Relaxed structures from a DFT study of a single Ir adatom at a B step (with a triangular microfacet), with Ta in every second site of its edge, of Ir(111)

They can include metastable forms and reference structures, such as a clean host or a free molecule. Learned potentials proposed many of the starting structures, and made any amorphous part.

A clean slab (Ir94Ta2), relaxed in r2SCAN+rVV10 with the first 48 atoms held:
96
Lattice="10.8442 0 0 0 12.7159 0 0 0 24.9" pbc="T T F"
Ir 0 4.624 2
Ir 2.711 4.624 2
Ir 5.422 4.624 2
Ir 8.133 4.624 2
Ir 1.356 6.936 2.409
Ir 4.067 6.936 2.409
Ir 6.778 6.936 2.409
Ir 9.489 6.936 2.409
Ir 0 9.248 2.817
Ir 2.711 9.248 2.817
Ir 5.422 9.248 2.817
Ir 8.133 9.248 2.817
Ir 1.356 11.56 3.226
Ir 4.067 11.56 3.226
Ir 6.778 11.56 3.226
Ir 9.489 11.56 3.226
Ir 0 1.156 3.635
Ir 2.711 1.156 3.635
Ir 5.422 1.156 3.635
Ir 8.133 1.156 3.635
Ir 1.356 3.468 4.043
Ir 4.067 3.468 4.043
Ir 6.778 3.468 4.043
Ir 9.489 3.468 4.043
Ir 0 5.78 4.452
Ir 2.711 5.78 4.452
Ir 5.422 5.78 4.452
Ir 8.133 5.78 4.452
Ir 1.356 8.092 4.861
Ir 4.067 8.092 4.861
Ir 6.778 8.092 4.861
Ir 9.489 8.092 4.861
Ir 0 10.404 5.27
Ir 2.711 10.404 5.27
Ir 5.422 10.404 5.27
Ir 8.133 10.404 5.27
Ir 1.356 0 5.678
Ir 4.067 0 5.678
Ir 6.778 0 5.678
Ir 9.489 0 5.678
Ir 0 2.312 6.087
Ir 2.711 2.312 6.087
Ir 5.422 2.312 6.087
Ir 8.133 2.312 6.087
Ir 1.356 4.624 6.496
Ir 4.067 4.624 6.496
Ir 6.778 4.624 6.496
Ir 9.489 4.624 6.496
Ir 0 6.931 6.883
Ir 2.711 6.931 6.883
Ir 5.422 6.931 6.883
Ir 8.133 6.931 6.883
Ir 4.067 9.234 7.307
Ir 9.489 9.234 7.307
Ir 1.356 9.253 7.265
Ir 6.778 9.253 7.265
Ir -0.001 11.555 7.685
Ir 2.712 11.555 7.685
Ir 5.421 11.555 7.685
Ir 8.134 11.555 7.685
Ir 1.356 1.145 8.107
Ir 4.067 1.148 8.112
Ir 6.778 1.145 8.107
Ir 9.489 1.148 8.112
Ir 2.714 3.446 8.503
Ir 5.42 3.446 8.503
Ir 8.136 3.446 8.503
Ir 10.842 3.446 8.503
Ir 1.356 5.78 8.927
Ir 6.778 5.78 8.927
Ir 4.067 5.803 8.986
Ir 9.489 5.803 8.986
Ir 0.004 8.15 9.451
Ir 2.707 8.15 9.451
Ir 5.426 8.15 9.451
Ir 8.129 8.15 9.451
Ir 1.356 10.442 9.701
Ir 4.067 10.435 9.707
Ir 6.778 10.442 9.701
Ir 9.489 10.435 9.707
Ir 0.002 0.004 10.108
Ir 2.709 0.004 10.108
Ir 5.424 0.004 10.108
Ir 8.131 0.004 10.108
Ir 1.356 2.256 10.517
Ir 4.067 2.321 10.512
Ir 6.778 2.256 10.517
Ir 9.489 2.321 10.512
Ir 0.025 4.573 10.927
Ir 2.686 4.573 10.927
Ir 5.448 4.573 10.927
Ir 8.108 4.573 10.927
Ir 1.356 6.813 11.288
Ta 4.067 6.833 11.31
Ir 6.778 6.813 11.288
Ta 9.489 6.833 11.31

A clean slab (Ir94Ta2), relaxed in PBEsol with the first 48 atoms held:
96
Lattice="10.834 0 0 0 12.704 0 0 0 24.8766" pbc="T T F"
Ir 0 4.62 1.998
Ir 2.708 4.62 1.998
Ir 5.417 4.62 1.998
Ir 8.125 4.62 1.998
Ir 1.354 6.929 2.406
Ir 4.063 6.929 2.406
Ir 6.771 6.929 2.406
Ir 9.48 6.929 2.406
Ir 0 9.239 2.815
Ir 2.708 9.239 2.815
Ir 5.417 9.239 2.815
Ir 8.125 9.239 2.815
Ir 1.354 11.549 3.223
Ir 4.063 11.549 3.223
Ir 6.771 11.549 3.223
Ir 9.48 11.549 3.223
Ir 0 1.155 3.631
Ir 2.708 1.155 3.631
Ir 5.417 1.155 3.631
Ir 8.125 1.155 3.631
Ir 1.354 3.465 4.04
Ir 4.063 3.465 4.04
Ir 6.771 3.465 4.04
Ir 9.48 3.465 4.04
Ir 0 5.775 4.448
Ir 2.708 5.775 4.448
Ir 5.417 5.775 4.448
Ir 8.125 5.775 4.448
Ir 1.354 8.084 4.856
Ir 4.063 8.084 4.856
Ir 6.771 8.084 4.856
Ir 9.48 8.084 4.856
Ir 0 10.394 5.265
Ir 2.708 10.394 5.265
Ir 5.417 10.394 5.265
Ir 8.125 10.394 5.265
Ir 1.354 0 5.673
Ir 4.063 0 5.673
Ir 6.771 0 5.673
Ir 9.48 0 5.673
Ir 0 2.31 6.081
Ir 2.708 2.31 6.081
Ir 5.417 2.31 6.081
Ir 8.125 2.31 6.081
Ir 1.354 4.62 6.49
Ir 4.063 4.62 6.49
Ir 6.771 4.62 6.49
Ir 9.48 4.62 6.49
Ir 0 6.925 6.878
Ir 2.709 6.925 6.878
Ir 5.417 6.925 6.878
Ir 8.126 6.925 6.878
Ir 1.354 9.245 7.26
Ir 4.063 9.227 7.3
Ir 6.771 9.245 7.26
Ir 9.48 9.227 7.3
Ir -0.001 11.545 7.678
Ir 2.709 11.545 7.678
Ir 5.416 11.545 7.678
Ir 8.126 11.545 7.678
Ir 1.354 1.146 8.097
Ir 4.063 1.147 8.102
Ir 6.771 1.146 8.097
Ir 9.48 1.147 8.102
Ir 2.711 3.445 8.494
Ir 5.415 3.445 8.494
Ir 8.128 3.445 8.494
Ir 10.832 3.445 8.494
Ir 1.354 5.773 8.917
Ir 6.771 5.773 8.917
Ir 4.063 5.796 8.973
Ir 9.48 5.796 8.973
Ir 0.004 8.14 9.435
Ir 2.705 8.14 9.435
Ir 5.421 8.14 9.435
Ir 8.122 8.14 9.435
Ir 1.354 10.432 9.691
Ir 4.063 10.427 9.696
Ir 6.771 10.432 9.691
Ir 9.48 10.427 9.696
Ir 0.002 0.005 10.096
Ir 2.707 0.005 10.096
Ir 5.419 0.005 10.096
Ir 8.124 0.005 10.096
Ir 1.354 2.257 10.504
Ir 4.063 2.316 10.5
Ir 6.771 2.257 10.504
Ir 9.48 2.316 10.5
Ir 0.023 4.567 10.914
Ir 2.686 4.567 10.914
Ir 5.44 4.567 10.914
Ir 8.103 4.567 10.914
Ir 1.354 6.804 11.274
Ta 4.063 6.827 11.304
Ir 6.771 6.804 11.274
Ta 9.48 6.827 11.304

A clean slab (Ir94Ta2), relaxed in RPBE with the first 48 atoms held:
96
Lattice="10.9924 0 0 0 12.8898 0 0 0 25.2404" pbc="T T F"
Ir 0 4.687 2.027
Ir 2.748 4.687 2.027
Ir 5.496 4.687 2.027
Ir 8.244 4.687 2.027
Ir 1.374 7.031 2.442
Ir 4.122 7.031 2.442
Ir 6.87 7.031 2.442
Ir 9.618 7.031 2.442
Ir 0 9.374 2.856
Ir 2.748 9.374 2.856
Ir 5.496 9.374 2.856
Ir 8.244 9.374 2.856
Ir 1.374 11.718 3.27
Ir 4.122 11.718 3.27
Ir 6.87 11.718 3.27
Ir 9.618 11.718 3.27
Ir 0 1.172 3.685
Ir 2.748 1.172 3.685
Ir 5.496 1.172 3.685
Ir 8.244 1.172 3.685
Ir 1.374 3.515 4.099
Ir 4.122 3.515 4.099
Ir 6.87 3.515 4.099
Ir 9.618 3.515 4.099
Ir 0 5.859 4.513
Ir 2.748 5.859 4.513
Ir 5.496 5.859 4.513
Ir 8.244 5.859 4.513
Ir 1.374 8.203 4.927
Ir 4.122 8.203 4.927
Ir 6.87 8.203 4.927
Ir 9.618 8.203 4.927
Ir 0 10.546 5.342
Ir 2.748 10.546 5.342
Ir 5.496 10.546 5.342
Ir 8.244 10.546 5.342
Ir 1.374 0 5.756
Ir 4.122 0 5.756
Ir 6.87 0 5.756
Ir 9.618 0 5.756
Ir 0 2.344 6.17
Ir 2.748 2.344 6.17
Ir 5.496 2.344 6.17
Ir 8.244 2.344 6.17
Ir 1.374 4.687 6.585
Ir 4.122 4.687 6.585
Ir 6.87 4.687 6.585
Ir 9.618 4.687 6.585
Ir 0 7.024 6.974
Ir 2.748 7.024 6.974
Ir 5.496 7.024 6.974
Ir 8.245 7.024 6.974
Ir 1.374 9.38 7.362
Ir 4.122 9.359 7.405
Ir 6.87 9.38 7.362
Ir 9.618 9.359 7.405
Ir -0.001 11.714 7.786
Ir 2.749 11.714 7.786
Ir 5.495 11.714 7.786
Ir 8.245 11.714 7.786
Ir 1.374 1.163 8.212
Ir 4.122 1.165 8.219
Ir 6.87 1.163 8.212
Ir 9.618 1.165 8.219
Ir 2.751 3.495 8.615
Ir 5.494 3.495 8.615
Ir 8.247 3.495 8.615
Ir 10.99 3.495 8.615
Ir 1.374 5.86 9.047
Ir 6.87 5.86 9.047
Ir 4.122 5.885 9.106
Ir 9.618 5.885 9.106
Ir 0.003 8.265 9.588
Ir 2.745 8.265 9.588
Ir 5.499 8.265 9.588
Ir 8.241 8.265 9.588
Ir 1.374 10.587 9.829
Ir 4.122 10.581 9.834
Ir 6.87 10.587 9.829
Ir 9.618 10.581 9.834
Ir 0.002 0.005 10.242
Ir 2.746 0.005 10.242
Ir 5.498 0.005 10.242
Ir 8.242 0.005 10.242
Ir 1.374 2.286 10.657
Ir 6.87 2.286 10.657
Ir 4.122 2.352 10.652
Ir 9.618 2.352 10.652
Ir 0.025 4.632 11.075
Ir 2.723 4.632 11.075
Ir 5.521 4.632 11.075
Ir 8.22 4.632 11.075
Ir 1.374 6.899 11.445
Ir 6.87 6.899 11.445
Ta 4.122 6.918 11.456
Ta 9.618 6.918 11.456
